Relaxed structures from a DFT study of an N vacancy near the interface of pseudomorphic Al0.5Ga0.5N on GaN(0001)

They can include metastable forms and reference structures, such as a clean host or a free molecule. Learned potentials proposed many of the starting structures, and made any amorphous part.

A periodic cell (Al40Ga120N159, charge +1), relaxed in HSE06:
319
Lattice="12.7344 0 0 0 11.0283 0 0 0 25.6158" pbc="T T T"
N 0.001 1.839 0.728
N 3.181 1.837 0.683
N 6.369 1.84 0.725
N 9.548 1.837 0.681
N 1.589 4.594 0.688
N 4.777 4.597 0.728
N 7.957 4.595 0.68
N 11.144 4.596 0.728
N 3.185 7.354 0.727
N 6.365 7.352 0.679
N 9.552 7.354 0.724
N 12.732 7.351 0.683
N 1.593 10.11 0.725
N 4.773 10.108 0.68
N 7.96 10.111 0.724
N 11.14 10.108 0.68
Ga 1.596 0.919 1.338
Ga 4.773 0.915 1.326
Ga 7.963 0.921 1.34
Ga 11.134 0.915 1.326
Ga -0.001 3.677 1.327
Ga 3.183 3.671 1.312
Ga 6.374 3.678 1.34
Ga 9.543 3.672 1.326
Ga 1.586 6.436 1.312
Ga 4.783 6.438 1.338
Ga 7.954 6.431 1.326
Ga 11.143 6.438 1.338
Ga 3.189 9.195 1.339
Ga 6.363 9.188 1.326
Ga 9.554 9.194 1.34
Ga 12.728 9.19 1.326
N 1.593 0.918 3.3
N 4.771 0.92 3.294
N 7.96 0.922 3.3
N 11.142 0.919 3.294
N 0.003 3.678 3.315
N 3.18 3.676 3.306
N 6.367 3.678 3.302
N 9.55 3.676 3.294
N 1.589 6.431 3.306
N 4.778 6.435 3.3
N 7.956 6.433 3.292
N 11.143 6.435 3.3
N 3.184 9.189 3.301
N 6.364 9.191 3.292
N 9.552 9.193 3.3
N 12.732 9.186 3.293
Ga 1.593 4.596 3.844
Ga 0 1.828 3.922
Ga 3.183 1.829 3.925
Ga 6.367 1.837 3.924
Ga 9.55 1.838 3.928
Ga 4.783 4.601 3.922
Ga 7.959 4.598 3.927
Ga 11.132 4.601 3.922
Ga 3.192 7.355 3.922
Ga 6.371 7.356 3.927
Ga 9.546 7.355 3.924
Ga 12.725 7.355 3.925
Ga 1.59 10.105 3.923
Ga 4.777 10.11 3.927
Ga 7.957 10.11 3.925
Ga 11.142 10.109 3.927
N 6.362 1.839 5.885
N 9.553 1.839 5.887
N 0.012 1.853 5.884
N 3.169 1.855 5.886
N 4.755 4.598 5.884
N 7.958 4.597 5.888
N 11.16 4.599 5.884
N 0.007 7.331 5.886
N 3.174 7.332 5.884
N 6.364 7.353 5.887
N 9.552 7.353 5.885
N 1.59 10.107 5.885
N 4.767 10.11 5.888
N 7.958 10.11 5.885
N 11.15 10.108 5.887
Ga 1.59 0.913 6.528
Ga 4.777 0.92 6.525
Ga 7.957 0.918 6.523
Ga 11.139 0.918 6.525
Ga 3.191 3.672 6.531
Ga 6.368 3.672 6.525
Ga 9.548 3.672 6.525
Ga 12.72 3.669 6.533
Ga 1.591 6.439 6.53
Ga 4.78 6.437 6.528
Ga 7.958 6.437 6.524
Ga 11.135 6.437 6.528
Ga 0.003 9.19 6.526
Ga 3.179 9.191 6.526
Ga 6.367 9.193 6.523
Ga 9.549 9.192 6.523
N 1.59 0.916 8.479
N 4.771 0.921 8.476
N 7.957 0.921 8.479
N 11.145 0.921 8.476
N 0.008 3.681 8.471
N 3.172 3.681 8.467
N 6.363 3.677 8.478
N 9.552 3.677 8.476
N 1.591 6.421 8.467
N 4.775 6.433 8.479
N 7.958 6.434 8.477
N 11.14 6.433 8.479
N 0 9.186 8.476
N 3.18 9.186 8.479
N 6.365 9.192 8.477
N 9.55 9.191 8.479
Ga -0.001 1.83 9.121
Ga 3.181 1.832 9.118
Ga 6.365 1.837 9.12
Ga 9.55 1.838 9.117
Ga 1.591 4.595 9.132
Ga 4.777 4.599 9.12
Ga 7.959 4.598 9.116
Ga 11.135 4.599 9.121
Ga 3.187 7.351 9.12
Ga 6.37 7.356 9.118
Ga 9.545 7.355 9.12
Ga 12.728 7.352 9.118
Ga 1.589 10.104 9.123
Ga 4.776 10.109 9.116
Ga 7.957 10.11 9.119
Ga 11.142 10.109 9.116
N 3.184 1.841 11.066
N 6.363 1.836 11.074
N 9.552 1.839 11.068
N 12.731 1.839 11.072
N 1.593 4.596 11.072
N 4.769 4.593 11.071
N 7.96 4.596 11.068
N 11.141 4.593 11.072
N 3.178 7.349 11.072
N 0.003 7.351 11.066
N 6.367 7.353 11.069
N 9.548 7.35 11.075
N 1.588 10.108 11.075
N 4.775 10.11 11.068
N 7.955 10.108 11.074
N 11.145 10.11 11.068
Ga 1.592 0.92 11.708
Ga 4.772 0.917 11.718
Ga 7.959 0.919 11.707
Ga 11.138 0.917 11.718
Ga -0.001 3.676 11.712
Ga 3.181 3.674 11.723
Ga 6.368 3.676 11.707
Ga 9.546 3.674 11.718
Ga 1.588 6.433 11.723
Ga 4.776 6.434 11.707
Ga 7.955 6.432 11.718
Ga 11.143 6.434 11.707
Ga 3.184 9.191 11.707
Ga 6.364 9.189 11.718
Ga 9.551 9.192 11.707
Ga 12.73 9.189 11.719
N 1.621 0.937 13.657
N 4.743 0.902 13.68
N 7.988 0.937 13.657
N 11.112 0.902 13.68
N 0.029 3.694 13.659
N 3.152 3.659 13.682
N 6.396 3.694 13.657
N 9.52 3.659 13.68
N 1.56 6.415 13.683
N 7.928 6.416 13.681
N 4.804 6.45 13.657
N 11.173 6.45 13.657
N 3.213 9.207 13.657
N 6.335 9.173 13.681
N 9.58 9.208 13.657
N 12.703 9.172 13.681
Ga 0.001 1.839 14.282
Al 3.181 1.837 14.268
Ga 6.369 1.84 14.28
Al 9.549 1.837 14.266
Al 1.589 4.594 14.269
Ga 4.777 4.597 14.282
Al 7.957 4.595 14.266
Ga 11.143 4.597 14.282
Ga 3.186 7.354 14.282
Al 6.365 7.352 14.266
Ga 9.552 7.354 14.28
Al 12.732 7.351 14.268
Ga 1.593 10.11 14.281
Al 4.773 10.108 14.267
Ga 7.96 10.111 14.28
Al 11.14 10.108 14.267
N 3.15 1.819 16.162
N 9.518 1.819 16.161
N 0.028 1.855 16.237
N 6.395 1.855 16.236
N 1.558 4.576 16.163
N 4.803 4.612 16.237
N 7.926 4.576 16.161
N 11.17 4.612 16.237
N 6.334 7.333 16.161
N 12.701 7.333 16.162
N 3.211 7.369 16.237
N 9.579 7.369 16.236
N 1.62 10.126 16.236
N 4.742 10.091 16.161
N 7.987 10.126 16.236
N 11.11 10.091 16.161
Al 1.596 0.922 16.803
Ga 4.765 0.914 16.807
Al 7.963 0.922 16.802
Ga 11.132 0.914 16.807
Al 0.004 3.679 16.803
Ga 3.174 3.671 16.808
Al 6.372 3.679 16.802
Ga 9.54 3.671 16.807
Ga 1.582 6.428 16.808
Al 4.78 6.436 16.803
Ga 7.949 6.428 16.806
Al 11.147 6.436 16.803
Al 3.188 9.194 16.803
Ga 6.357 9.185 16.806
Al 9.555 9.193 16.802
Ga 12.724 9.185 16.807
N 1.625 0.939 18.698
N 7.992 0.939 18.696
N 0.033 3.696 18.698
N 6.4 3.696 18.697
N 4.809 6.453 18.697
N 11.176 6.453 18.697
N 3.217 9.21 18.697
N 9.584 9.21 18.696
N 4.743 0.901 18.766
N 11.11 0.901 18.766
N 3.151 3.658 18.767
N 9.518 3.658 18.766
N 1.559 6.415 18.767
N 7.927 6.415 18.765
N 6.335 9.172 18.765
N 12.702 9.172 18.766
Ga 0.007 1.843 19.335
Al 3.177 1.835 19.334
Ga 6.375 1.843 19.334
Al 9.544 1.835 19.333
Al 1.585 4.592 19.335
Ga 4.783 4.6 19.334
Al 7.953 4.592 19.333
Ga 11.15 4.6 19.334
Al 6.361 7.349 19.333
Al 12.728 7.349 19.334
Ga 3.191 7.357 19.334
Ga 9.558 7.357 19.334
Ga 1.599 10.114 19.334
Al 4.769 10.106 19.333
Ga 7.966 10.114 19.333
Al 11.136 10.106 19.333
N 3.148 1.818 21.229
N 9.515 1.818 21.227
N 1.556 4.575 21.23
N 7.923 4.575 21.227
N 6.332 7.332 21.227
N 12.699 7.332 21.229
N 4.74 10.089 21.227
N 11.107 10.089 21.227
N 0.03 1.856 21.298
N 6.397 1.856 21.297
N 4.805 4.613 21.298
N 11.172 4.613 21.298
N 3.213 7.37 21.298
N 9.581 7.37 21.297
N 1.622 10.127 21.298
N 7.989 10.127 21.296
Al 1.596 0.922 21.863
Ga 4.765 0.913 21.86
Al 7.963 0.922 21.862
Ga 11.132 0.913 21.86
Al 0.004 3.679 21.864
Ga 3.173 3.671 21.861
Al 6.372 3.679 21.863
Ga 9.54 3.67 21.86
Ga 1.581 6.428 21.861
Al 4.78 6.437 21.863
Ga 7.949 6.428 21.86
Al 11.147 6.437 21.863
Al 3.188 9.194 21.863
Ga 6.357 9.185 21.86
Al 9.555 9.194 21.862
Ga 12.723 9.185 21.86
N 1.626 0.94 23.763
N 4.741 0.9 23.824
N 7.994 0.94 23.761
N 11.108 0.9 23.824
N 0.035 3.697 23.764
N 3.149 3.657 23.827
N 6.402 3.697 23.761
N 9.516 3.657 23.824
N 1.558 6.414 23.827
N 7.925 6.414 23.823
N 4.81 6.454 23.762
N 11.177 6.454 23.762
N 3.218 9.211 23.762
N 6.333 9.171 23.822
N 9.585 9.211 23.76
N 12.7 9.171 23.824
Ga 0.004 1.84 24.382
Al 3.18 1.835 24.392
Ga 6.373 1.841 24.383
Al 9.546 1.836 24.393
Al 1.588 4.593 24.391
Ga 4.782 4.599 24.382
Al 7.955 4.594 24.392
Ga 11.145 4.599 24.382
Ga 3.19 7.356 24.381
Al 6.364 7.352 24.392
Ga 9.554 7.357 24.382
Al 12.729 7.351 24.391
Ga 1.596 10.112 24.382
Al 4.772 10.108 24.392
Ga 7.964 10.113 24.382
Al 11.138 10.107 24.392

A periodic cell (Al40Ga120N159, net moment 1 μB), relaxed in HSE06:
319
Lattice="12.7344 0 0 0 11.0283 0 0 0 25.6158" pbc="T T T"
N 3.169 1.839 0.688
N 6.355 1.834 0.728
N 9.537 1.829 0.676
N 12.724 1.818 0.711
N 1.571 4.584 0.677
N 4.757 4.59 0.734
N 7.939 4.589 0.679
N 11.121 4.595 0.71
N 3.17 7.342 0.736
N 6.355 7.348 0.683
N 9.543 7.347 0.725
N 12.73 7.339 0.688
N 1.585 10.102 0.729
N 4.761 10.106 0.686
N 7.952 10.105 0.726
N 11.134 10.093 0.681
Ga 1.587 0.914 1.347
Ga 4.755 0.915 1.342
Ga 7.951 0.917 1.347
Ga 11.124 0.903 1.327
Ga 3.153 3.674 1.348
Ga 6.356 3.674 1.349
Ga 9.528 3.666 1.326
Ga 12.711 3.662 1.308
Ga 1.576 6.408 1.35
Ga 7.944 6.425 1.334
Ga 11.139 6.43 1.345
Ga 6.352 9.185 1.337
Ga 9.546 9.186 1.348
Ga 12.723 9.175 1.341
Ga 4.772 6.432 1.351
Ga 3.179 9.185 1.352
N 12.667 3.635 3.245
N 1.587 0.914 3.303
N 4.751 0.926 3.306
N 7.945 0.916 3.302
N 11.121 0.893 3.288
N 3.139 3.69 3.326
N 6.347 3.676 3.303
N 9.521 3.665 3.286
N 1.585 6.386 3.329
N 4.774 6.435 3.304
N 7.95 6.429 3.296
N 11.142 6.429 3.301
N 3.178 9.181 3.306
N 6.355 9.192 3.298
N 9.543 9.182 3.303
N 12.733 9.167 3.306
Ga 6.353 1.838 3.933
Ga 9.54 1.829 3.928
Ga 12.712 1.812 3.911
Ga 4.756 4.599 3.935
Ga 7.942 4.592 3.933
Ga 11.111 4.586 3.91
Ga 3.179 7.34 3.937
Ga 9.547 7.345 3.931
Ga 6.364 7.355 3.936
Ga 1.588 10.102 3.934
Ga 4.765 10.114 3.939
Ga 7.952 10.106 3.931
Ga 11.139 10.089 3.936
Ga 3.163 1.854 3.955
Ga 1.491 4.534 3.971
Ga 0.008 7.327 3.955
N 6.366 1.848 5.892
N 9.553 1.83 5.886
N 12.726 1.817 5.869
N 3.157 1.931 5.915
N 4.801 4.618 5.888
N 7.966 4.599 5.891
N 11.132 4.596 5.868
N 0.072 7.289 5.915
N 9.572 7.349 5.89
N 3.219 7.378 5.89
N 6.387 7.371 5.894
N 1.601 10.12 5.894
N 4.774 10.146 5.897
N 7.967 10.113 5.891
N 11.162 10.084 5.894
Ga 0.038 3.691 6.396
Ga 1.594 0.938 6.523
Ga 7.957 0.921 6.524
Ga 11.143 0.904 6.52
Ga 4.759 0.965 6.53
Ga 6.375 3.682 6.528
Ga 9.555 3.669 6.52
Ga 7.975 6.438 6.523
Ga 11.168 6.426 6.522
Ga 4.8 6.451 6.53
Ga 0.03 9.162 6.527
Ga 3.192 9.209 6.53
Ga 6.369 9.21 6.525
Ga 9.558 9.186 6.525
Ga 3.159 3.819 6.566
Ga 1.708 6.354 6.57
N 0.037 3.696 8.403
N 1.601 0.924 8.481
N 4.781 0.931 8.485
N 7.964 0.925 8.484
N 11.151 0.925 8.475
N 3.201 3.683 8.52
N 6.379 3.685 8.488
N 9.565 3.679 8.476
N 1.606 6.449 8.524
N 4.789 6.444 8.491
N 7.971 6.439 8.481
N 11.154 6.439 8.48
N 0.01 9.194 8.482
N 3.193 9.2 8.49
N 6.374 9.2 8.483
N 9.559 9.195 8.485
Ga 3.191 1.843 9.12
Ga 6.373 1.846 9.12
Ga 9.56 1.843 9.111
Ga 0.011 1.858 9.087
Ga 1.605 4.605 9.123
Ga 4.793 4.608 9.132
Ga 7.975 4.602 9.114
Ga 11.168 4.595 9.087
Ga 0.008 7.361 9.12
Ga 3.202 7.365 9.134
Ga 6.382 7.363 9.117
Ga 9.561 7.355 9.116
Ga 1.597 10.115 9.119
Ga 4.785 10.121 9.117
Ga 7.966 10.115 9.118
Ga 11.154 10.116 9.111
N 0.004 1.849 11.056
N 3.192 1.843 11.078
N 6.372 1.842 11.08
N 9.559 1.843 11.068
N 1.598 4.6 11.079
N 4.784 4.602 11.089
N 7.971 4.601 11.071
N 11.154 4.595 11.056
N 0.007 7.36 11.078
N 3.192 7.359 11.09
N 6.379 7.36 11.075
N 9.557 7.354 11.077
N 1.595 10.114 11.079
N 4.785 10.117 11.075
N 7.964 10.113 11.078
N 11.152 10.116 11.069
Ga 1.595 0.928 11.7
Ga 4.779 0.923 11.719
Ga 7.968 0.925 11.704
Ga 11.149 0.925 11.706
Ga 0.008 3.681 11.705
Ga 3.188 3.679 11.716
Ga 6.38 3.682 11.708
Ga 9.561 3.68 11.707
Ga 1.596 6.438 11.716
Ga 4.788 6.442 11.713
Ga 7.965 6.437 11.716
Ga 11.152 6.434 11.699
Ga 0.003 9.194 11.717
Ga 3.192 9.201 11.709
Ga 6.372 9.195 11.717
Ga 9.561 9.196 11.703
N 1.623 0.941 13.656
N 4.749 0.905 13.686
N 7.994 0.94 13.659
N 11.118 0.906 13.677
N 0.034 3.696 13.659
N 3.158 3.662 13.685
N 6.404 3.697 13.662
N 9.527 3.662 13.677
N 1.566 6.419 13.684
N 7.933 6.419 13.684
N 4.811 6.455 13.666
N 11.177 6.451 13.656
N 3.218 9.213 13.663
N 6.341 9.177 13.685
N 9.586 9.211 13.658
N 12.707 9.176 13.684
Ga 0.005 1.843 14.278
Al 3.185 1.841 14.264
Ga 6.374 1.842 14.279
Al 9.555 1.841 14.261
Al 1.594 4.597 14.264
Ga 4.782 4.599 14.279
Al 7.964 4.597 14.264
Ga 11.149 4.599 14.278
Al 0.002 7.354 14.263
Ga 3.189 7.358 14.279
Al 6.371 7.355 14.267
Ga 9.558 7.356 14.276
Ga 1.597 10.115 14.278
Al 4.778 10.112 14.267
Ga 7.966 10.114 14.277
Al 11.145 10.113 14.262
N 3.151 1.82 16.161
N 9.52 1.821 16.158
N 0.029 1.856 16.236
N 6.397 1.856 16.237
N 1.56 4.577 16.161
N 4.805 4.613 16.237
N 7.929 4.577 16.16
N 11.172 4.613 16.236
N 6.337 7.335 16.163
N 12.702 7.335 16.16
N 3.213 7.37 16.237
N 9.581 7.37 16.235
N 1.621 10.128 16.236
N 4.744 10.092 16.163
N 7.989 10.127 16.236
N 11.111 10.093 16.159
Al 1.597 0.923 16.801
Ga 4.767 0.915 16.805
Al 7.965 0.923 16.799
Ga 11.134 0.915 16.804
Al 0.006 3.68 16.8
Ga 3.175 3.672 16.804
Al 6.373 3.68 16.8
Ga 9.542 3.672 16.804
Ga 1.583 6.429 16.804
Al 4.781 6.438 16.801
Ga 7.951 6.429 16.805
Al 11.148 6.437 16.8
Al 3.189 9.195 16.801
Ga 6.359 9.186 16.806
Al 9.557 9.194 16.799
Ga 12.726 9.186 16.803
N 1.623 0.938 18.695
N 7.99 0.938 18.694
N 0.032 3.695 18.695
N 6.399 3.695 18.695
N 4.807 6.452 18.696
N 11.174 6.452 18.695
N 3.215 9.209 18.696
N 9.582 9.209 18.694
N 4.741 0.9 18.765
N 11.108 0.9 18.764
N 3.15 3.657 18.764
N 9.516 3.657 18.764
N 1.558 6.414 18.764
N 7.925 6.414 18.764
N 6.333 9.171 18.765
N 12.701 9.171 18.763
Ga 0.006 1.841 19.333
Al 3.175 1.834 19.333
Ga 6.373 1.842 19.334
Al 9.542 1.833 19.332
Al 1.583 4.591 19.333
Ga 4.781 4.599 19.334
Al 7.95 4.591 19.333
Ga 11.148 4.599 19.333
Al 6.358 7.348 19.334
Al 12.726 7.348 19.332
Ga 3.189 7.356 19.334
Ga 9.556 7.356 19.333
Ga 1.597 10.113 19.334
Al 4.767 10.105 19.334
Ga 7.965 10.113 19.333
Al 11.134 10.104 19.332
N 3.143 1.815 21.225
N 9.509 1.814 21.224
N 1.551 4.572 21.226
N 7.916 4.572 21.225
N 6.326 7.329 21.227
N 12.695 7.329 21.224
N 4.734 10.086 21.227
N 11.103 10.084 21.224
N 0.025 1.852 21.295
N 6.391 1.853 21.296
N 4.799 4.611 21.296
N 11.167 4.61 21.294
N 3.209 7.367 21.296
N 9.575 7.367 21.294
N 1.617 10.123 21.296
N 7.984 10.124 21.295
Al 1.593 0.918 21.864
Ga 4.759 0.911 21.865
Al 7.957 0.919 21.864
Ga 11.125 0.908 21.86
Ga 3.168 3.667 21.863
Al 6.365 3.676 21.866
Ga 9.533 3.667 21.86
Al 12.733 3.676 21.863
Ga 1.576 6.425 21.863
Al 4.774 6.433 21.868
Ga 7.943 6.425 21.863
Al 11.142 6.435 21.863
Al 3.183 9.189 21.868
Ga 6.351 9.182 21.865
Al 9.55 9.19 21.864
Ga 12.719 9.181 21.864
N 1.622 0.933 23.759
N 4.731 0.896 23.825
N 7.983 0.935 23.76
N 11.098 0.891 23.818
N 0.024 3.69 23.758
N 3.14 3.652 23.822
N 6.39 3.692 23.762
N 9.504 3.651 23.818
N 1.55 6.408 23.822
N 4.801 6.449 23.765
N 7.916 6.41 23.822
N 11.171 6.452 23.758
N 3.211 9.204 23.765
N 6.324 9.167 23.824
N 9.577 9.206 23.76
N 12.694 9.164 23.823
Al 3.171 1.833 24.401
Ga 6.362 1.837 24.391
Al 9.537 1.83 24.393
Ga 12.73 1.829 24.378
Al 1.578 4.588 24.394
Ga 4.768 4.593 24.395
Al 7.943 4.589 24.396
Ga 11.133 4.596 24.378
Ga 3.178 7.349 24.396
Al 6.355 7.346 24.399
Al 12.725 7.343 24.401
Ga 9.548 7.351 24.388
Ga 1.589 10.106 24.392
Al 4.763 10.104 24.401
Ga 7.956 10.108 24.389
Al 11.131 10.099 24.397

A periodic cell (Al40Ga120N159, charge -1), relaxed in HSE06:
319
Lattice="12.7344 0 0 0 11.0283 0 0 0 25.6158" pbc="T T T"
N 3.159 1.839 0.688
N 6.345 1.829 0.73
N 9.528 1.821 0.671
N 12.715 1.799 0.692
N 1.557 4.576 0.667
N 4.741 4.585 0.738
N 7.925 4.585 0.676
N 11.1 4.595 0.691
N 3.159 7.334 0.74
N 6.346 7.345 0.684
N 9.535 7.341 0.724
N 12.727 7.33 0.688
N 1.578 10.095 0.73
N 4.753 10.104 0.689
N 7.944 10.1 0.727
N 11.128 10.081 0.679
Ga 11.117 0.893 1.327
Ga 12.689 3.648 1.286
Ga 9.517 3.661 1.325
Ga 7.936 6.42 1.341
Ga 11.135 6.424 1.35
Ga 6.343 9.182 1.345
Ga 1.58 0.91 1.353
Ga 4.741 0.916 1.355
Ga 7.942 0.913 1.353
Ga 3.13 3.674 1.375
Ga 6.341 3.672 1.357
Ga 1.568 6.388 1.378
Ga 4.762 6.427 1.363
Ga 3.171 9.178 1.363
Ga 9.54 9.179 1.354
Ga 12.719 9.163 1.353
N 12.606 3.598 3.183
N 1.582 0.91 3.303
N 4.736 0.93 3.315
N 7.933 0.911 3.304
N 11.102 0.87 3.281
N 3.107 3.699 3.338
N 6.33 3.674 3.304
N 9.495 3.656 3.278
N 1.581 6.355 3.343
N 4.77 6.433 3.308
N 7.945 6.426 3.298
N 11.141 6.424 3.3
N 3.172 9.176 3.31
N 6.347 9.193 3.303
N 9.536 9.173 3.305
N 12.732 9.152 3.315
Ga 6.342 1.839 3.941
Ga 9.533 1.822 3.928
Ga 12.693 1.8 3.9
Ga 7.927 4.587 3.94
Ga 11.094 4.573 3.898
Ga 9.548 7.335 3.937
Ga 6.358 7.353 3.944
Ga 1.585 10.101 3.944
Ga 4.755 10.118 3.949
Ga 7.948 10.102 3.937
Ga 11.137 10.073 3.943
Ga 3.146 1.875 3.981
Ga 4.733 4.596 3.951
Ga 0.022 7.303 3.979
Ga 3.167 7.329 3.954
Ga 1.401 4.478 4.058
N 9.55 1.822 5.885
N 12.705 1.787 5.855
N 6.37 1.854 5.898
N 3.148 1.988 5.938
N 4.846 4.634 5.893
N 7.973 4.599 5.894
N 11.104 4.592 5.854
N 0.119 7.258 5.936
N 9.587 7.345 5.894
N 3.258 7.419 5.895
N 6.407 7.385 5.899
N 1.608 10.13 5.901
N 7.974 10.113 5.895
N 11.169 10.063 5.899
N 4.782 10.175 5.905
Ga 0.084 3.713 6.249
Ga 7.955 0.922 6.524
Ga 11.144 0.892 6.515
Ga 1.593 0.962 6.517
Ga 4.743 1.002 6.533
Ga 6.384 3.689 6.532
Ga 9.561 3.665 6.516
Ga 7.989 6.437 6.523
Ga 11.197 6.413 6.515
Ga 4.817 6.463 6.529
Ga 0.051 9.138 6.527
Ga 3.203 9.226 6.534
Ga 6.37 9.223 6.527
Ga 9.565 9.178 6.526
Ga 3.139 3.962 6.606
Ga 1.82 6.273 6.609
N 0.062 3.709 8.355
N 1.61 0.931 8.483
N 4.791 0.938 8.492
N 7.971 0.928 8.488
N 11.157 0.929 8.476
N 6.395 3.69 8.498
N 9.577 3.681 8.477
N 7.982 6.443 8.485
N 11.166 6.443 8.481
N 4.803 6.452 8.501
N 0.017 9.2 8.486
N 3.204 9.213 8.5
N 6.383 9.206 8.489
N 9.566 9.197 8.49
N 3.229 3.684 8.569
N 1.62 6.475 8.572
Ga 9.569 1.846 9.106
Ga 0.021 1.882 9.057
Ga 3.2 1.852 9.122
Ga 6.38 1.853 9.121
Ga 1.619 4.614 9.111
Ga 4.809 4.614 9.143
Ga 7.991 4.605 9.113
Ga 11.198 4.591 9.057
Ga 0.02 7.367 9.12
Ga 3.215 7.378 9.144
Ga 6.394 7.367 9.117
Ga 9.576 7.354 9.112
Ga 1.604 10.125 9.115
Ga 4.794 10.131 9.116
Ga 7.975 10.119 9.117
Ga 11.164 10.122 9.106
N 0.01 1.856 11.046
N 11.165 4.597 11.046
N 3.199 1.842 11.09
N 6.38 1.847 11.086
N 9.566 1.847 11.069
N 1.605 4.604 11.085
N 4.799 4.61 11.106
N 7.982 4.606 11.076
N 0.01 7.367 11.088
N 3.207 7.368 11.107
N 6.39 7.365 11.08
N 9.565 7.358 11.078
N 1.601 10.118 11.083
N 4.795 10.123 11.081
N 7.972 10.117 11.082
N 11.159 10.121 11.07
Ga 1.598 0.934 11.692
Ga 4.786 0.928 11.719
Ga 7.976 0.929 11.701
Ga 11.159 0.932 11.695
Ga 0.016 3.685 11.696
Ga 3.196 3.684 11.708
Ga 6.391 3.686 11.709
Ga 9.574 3.685 11.697
Ga 1.603 6.442 11.707
Ga 4.799 6.449 11.717
Ga 7.975 6.441 11.713
Ga 11.16 6.433 11.691
Ga 0.009 9.199 11.714
Ga 3.199 9.209 11.709
Ga 6.38 9.2 11.716
Ga 9.569 9.199 11.698
N 1.626 0.945 13.657
N 4.755 0.907 13.691
N 8 0.942 13.661
N 11.123 0.908 13.674
N 0.038 3.698 13.658
N 3.163 3.665 13.686
N 6.411 3.699 13.667
N 9.533 3.665 13.675
N 1.571 6.422 13.685
N 7.939 6.421 13.686
N 4.818 6.459 13.674
N 11.181 6.452 13.655
N 3.222 9.219 13.668
N 6.346 9.179 13.688
N 9.591 9.213 13.658
N 12.712 9.18 13.687
Ga 0.009 1.845 14.273
Al 3.188 1.843 14.259
Ga 6.379 1.844 14.277
Al 9.56 1.843 14.255
Al 1.599 4.6 14.257
Ga 4.787 4.601 14.275
Al 7.97 4.599 14.261
Ga 11.154 4.6 14.273
Al 0.006 7.355 14.256
Ga 3.193 7.361 14.275
Al 6.377 7.358 14.267
Ga 9.564 7.358 14.271
Ga 1.6 10.12 14.274
Al 4.783 10.115 14.266
Ga 7.971 10.116 14.274
Al 11.149 10.116 14.258
N 3.153 1.821 16.159
N 9.522 1.822 16.156
N 0.031 1.857 16.235
N 6.4 1.857 16.238
N 1.562 4.578 16.158
N 4.808 4.614 16.237
N 7.932 4.579 16.16
N 11.174 4.614 16.235
N 6.34 7.337 16.165
N 12.704 7.335 16.157
N 3.215 7.372 16.237
N 9.584 7.371 16.234
N 1.623 10.129 16.236
N 4.747 10.092 16.164
N 7.991 10.128 16.235
N 11.112 10.094 16.157
Al 1.599 0.924 16.797
Ga 4.768 0.916 16.802
Al 7.967 0.924 16.796
Ga 11.136 0.916 16.8
Al 0.008 3.681 16.796
Ga 3.176 3.673 16.8
Al 6.375 3.681 16.797
Ga 9.545 3.672 16.801
Ga 1.585 6.43 16.799
Al 4.783 6.438 16.797
Ga 7.954 6.43 16.802
Al 11.15 6.438 16.795
Al 3.191 9.195 16.798
Ga 6.361 9.187 16.805
Al 9.559 9.195 16.796
Ga 12.727 9.187 16.798
N 1.623 0.937 18.692
N 7.989 0.937 18.692
N 0.031 3.694 18.691
N 6.398 3.694 18.692
N 4.806 6.452 18.693
N 11.173 6.452 18.691
N 3.215 9.209 18.693
N 9.581 9.208 18.691
N 4.74 0.899 18.762
N 11.107 0.898 18.761
N 3.149 3.656 18.761
N 9.515 3.656 18.761
N 1.557 6.413 18.76
N 7.924 6.413 18.763
N 6.332 9.171 18.765
N 12.7 9.17 18.759
Ga 0.005 1.84 19.33
Al 3.174 1.833 19.33
Ga 6.371 1.841 19.332
Al 9.54 1.832 19.329
Al 1.582 4.59 19.329
Ga 4.779 4.599 19.332
Al 7.948 4.59 19.331
Ga 11.147 4.598 19.33
Al 6.357 7.347 19.333
Al 12.726 7.347 19.328
Ga 3.189 7.355 19.332
Ga 9.555 7.355 19.331
Ga 1.597 10.111 19.331
Al 4.765 10.104 19.333
Ga 7.964 10.112 19.333
Al 11.133 10.102 19.329
N 3.14 1.813 21.221
N 9.504 1.811 21.22
N 1.547 4.569 21.22
N 7.911 4.57 21.222
N 6.321 7.327 21.226
N 12.692 7.327 21.219
N 4.73 10.084 21.226
N 11.099 10.08 21.22
N 0.021 1.848 21.29
N 6.387 1.851 21.293
N 4.795 4.609 21.292
N 11.162 4.608 21.29
N 3.206 7.364 21.293
N 9.571 7.365 21.29
N 1.615 10.119 21.292
N 7.98 10.121 21.293
Al 1.591 0.914 21.862
Ga 4.754 0.908 21.868
Al 7.952 0.916 21.865
Ga 11.12 0.904 21.858
Ga 3.163 3.664 21.863
Al 6.359 3.674 21.867
Ga 9.527 3.663 21.858
Al 12.729 3.673 21.86
Ga 1.573 6.422 21.863
Al 4.769 6.43 21.87
Ga 7.938 6.422 21.864
Al 11.139 6.434 21.86
Al 3.18 9.186 21.87
Ga 6.346 9.179 21.867
Al 9.546 9.187 21.865
Ga 12.716 9.177 21.865
N 1.619 0.926 23.753
N 4.724 0.892 23.824
N 7.974 0.93 23.757
N 11.089 0.883 23.811
N 3.133 3.648 23.817
N 9.493 3.645 23.81
N 0.016 3.685 23.751
N 6.38 3.689 23.761
N 1.544 6.404 23.817
N 4.794 6.444 23.765
N 7.909 6.406 23.82
N 11.165 6.452 23.751
N 3.206 9.198 23.765
N 6.317 9.164 23.824
N 9.57 9.201 23.757
N 12.689 9.159 23.821
Al 3.163 1.832 24.407
Ga 6.354 1.833 24.397
Al 9.53 1.825 24.393
Ga 12.724 1.82 24.372
Al 1.571 4.583 24.395
Ga 4.757 4.588 24.404
Al 7.934 4.585 24.398
Ga 11.122 4.594 24.371
Ga 3.17 7.343 24.406
Al 6.347 7.342 24.405
Ga 9.542 7.346 24.392
Al 12.721 7.338 24.406
Ga 1.584 10.102 24.398
Al 4.755 10.1 24.408
Ga 7.95 10.104 24.395
Al 11.126 10.092 24.4
